Relaxed crystal structures

Sn3SbO8 (Immm), relaxed in r2SCAN:
{"group": "Immm", "cell": {"a": 6.48, "b": 6.786, "c": 6.805}, "sites": [["Sb", "2a", 0, 0, 0], ["Sn", "2b", 0, 0.5, 0.5], ["Sn", "4f", 0.2515, 0.5, 0], ["O", "4g", 0, 0.3049, 0], ["O", "4h", 0, 0.1941, 0.5], ["O", "8m", 0.2496, 0, 0.1936]]}

ZnSb3O8 (Immm), relaxed in r2SCAN:
{"group": "Immm", "cell": {"a": 6.361, "b": 6.788, "c": 6.637}, "sites": [["Zn", "2a", 0, 0, 0], ["Sb", "2b", 0, 0.5, 0.5], ["Sb", "4f", 0.2416, 0.5, 0], ["O", "4g", 0, 0.3087, 0], ["O", "4h", 0, 0.1918, 0.5], ["O", "8m", 0.2589, 0, 0.1979]]}

Sn3TaO8 (Immm), relaxed in r2SCAN:
{"group": "Immm", "cell": {"a": 6.475, "b": 6.728, "c": 6.7}, "sites": [["Ta", "2a", 0, 0, 0], ["Sn", "2b", 0, 0.5, 0.5], ["Sn", "4f", 0.2517, 0.5, 0], ["O", "4g", 0, 0.3017, 0], ["O", "4h", 0, 0.1938, 0.5], ["O", "8m", 0.2446, 0, 0.1917]]}

SrNb3O8 (Amm2), relaxed in r2SCAN:
{"group": "Amm2", "cell": {"a": 3.924, "b": 3.915, "c": 21.186}, "sites": [["Sr", "2b", 0.5, 0, 0.59], ["Nb", "2a", 0, 0, 0.9928], ["Nb", "2a", 0, 0, 0.1899], ["Nb", "2a", 0, 0, 0.8142], ["O", "2a", 0, 0, 0.5105], ["O", "2a", 0, 0, 0.0984], ["O", "2a", 0, 0, 0.9043], ["O", "2a", 0, 0, 0.7049], ["O", "2a", 0, 0, 0.2888], ["O", "2b", 0.5, 0, 0.0048], ["O", "2b", 0.5, 0, 0.1813], ["O", "2b", 0.5, 0, 0.8122]]}

BaTa3O8 (Cmmm), relaxed in r2SCAN:
{"group": "Cmmm", "cell": {"a": 18.199, "b": 17.698, "c": 3.937}, "sites": [["Ba", "4f", 0.25, 0.25, 0.5], ["Ba", "4j", 0, 0.3299, 0.5], ["Ta", "2a", 0, 0, 0], ["Ta", "2b", 0.5, 0, 0], ["Ta", "4g", 0.1761, 0, 0], ["Ta", "8p", 0.1053, 0.1803, 0], ["Ta", "8p", 0.3226, 0.1082, 0], ["O", "2d", 0, 0, 0.5], ["O", "2c", 0.5, 0, 0.5], ["O", "4h", 0.1773, 0, 0.5], ["O", "8q", 0.1068, 0.1872, 0.5], ["O", "8q", 0.3239, 0.113, 0.5], ["O", "8p", 0.0848, 0.0704, 0], ["O", "8p", 0.211, 0.1267, 0], ["O", "4g", 0.2882, 0, 0], ["O", "4i", 0, 0.212, 0], ["O", "8p", 0.1529, 0.2814, 0], ["O", "8p", 0.4272, 0.0839, 0]]}

ZrNb3O8 (P-4m2), relaxed in r2SCAN:
{"group": "P-4m2", "cell": {"a": 4.012, "c": 9.39}, "sites": [["Zr", "1a", 0, 0, 0], ["Nb", "1c", 0.5, 0.5, 0.5], ["Nb", "2g", 0, 0.5, 0.2751], ["O", "2e", 0, 0, 0.2336], ["O", "2f", 0.5, 0.5, 0.2727], ["O", "2g", 0, 0.5, 0.0525], ["O", "2g", 0, 0.5, 0.4975]]}

ZrTi3O8 (P-4m2), no spin, relaxed in r2SCAN:
{"group": "P-4m2", "cell": {"a": 3.836, "c": 9.888}, "sites": [["Zr", "1a", 0, 0, 0], ["Ti", "1c", 0.5, 0.5, 0.5], ["Ti", "2g", 0, 0.5, 0.2638], ["O", "2e", 0, 0, 0.2226], ["O", "2f", 0.5, 0.5, 0.301], ["O", "2g", 0, 0.5, 0.0622], ["O", "2g", 0, 0.5, 0.4619]]}

ScNb3O8 (P-4m2), relaxed in r2SCAN:
{"group": "P-4m2", "cell": {"a": 3.996, "c": 9.432}, "sites": [["Sc", "1a", 0, 0, 0], ["Nb", "1c", 0.5, 0.5, 0.5], ["Nb", "2g", 0, 0.5, 0.2604], ["O", "2e", 0, 0, 0.2369], ["O", "2f", 0.5, 0.5, 0.2737], ["O", "2g", 0, 0.5, 0.0547], ["O", "2g", 0, 0.5, 0.4914]]}

SrTa3O8 (Cmmm), relaxed in r2SCAN:
{"group": "Cmmm", "cell": {"a": 17.325, "b": 18.11, "c": 3.927}, "sites": [["Sr", "4e", 0.25, 0.25, 0], ["Sr", "4g", 0.1639, 0, 0], ["Ta", "2c", 0.5, 0, 0.5], ["Ta", "2d", 0, 0, 0.5], ["Ta", "4j", 0, 0.3237, 0.5], ["Ta", "8q", 0.1102, 0.1782, 0.5], ["Ta", "8q", 0.1839, 0.3956, 0.5], ["O", "2a", 0, 0, 0], ["O", "2b", 0.5, 0, 0], ["O", "4h", 0.2733, 0, 0.5], ["O", "4i", 0, 0.3236, 0], ["O", "4j", 0, 0.2105, 0.5], ["O", "8p", 0.1165, 0.1765, 0], ["O", "8p", 0.1921, 0.3947, 0], ["O", "8q", 0.0731, 0.4166, 0.5], ["O", "8q", 0.0884, 0.072, 0.5], ["O", "8q", 0.123, 0.2908, 0.5], ["O", "8q", 0.224, 0.1674, 0.5]]}

ZnSb3O8 (P-421m), relaxed in r2SCAN:
{"group": "P-42_1m", "cell": {"a": 4.75, "c": 12.671}, "sites": [["Zn", "2c", 0, 0.5, 0.8176], ["Sb", "2c", 0, 0.5, 0.059], ["Sb", "2c", 0, 0.5, 0.3043], ["Sb", "2c", 0, 0.5, 0.5725], ["O", "4e", 0.3001, 0.8001, 0.0563], ["O", "4e", 0.3112, 0.8112, 0.8174], ["O", "4e", 0.2975, 0.7975, 0.3092], ["O", "4e", 0.3095, 0.8095, 0.569]]}
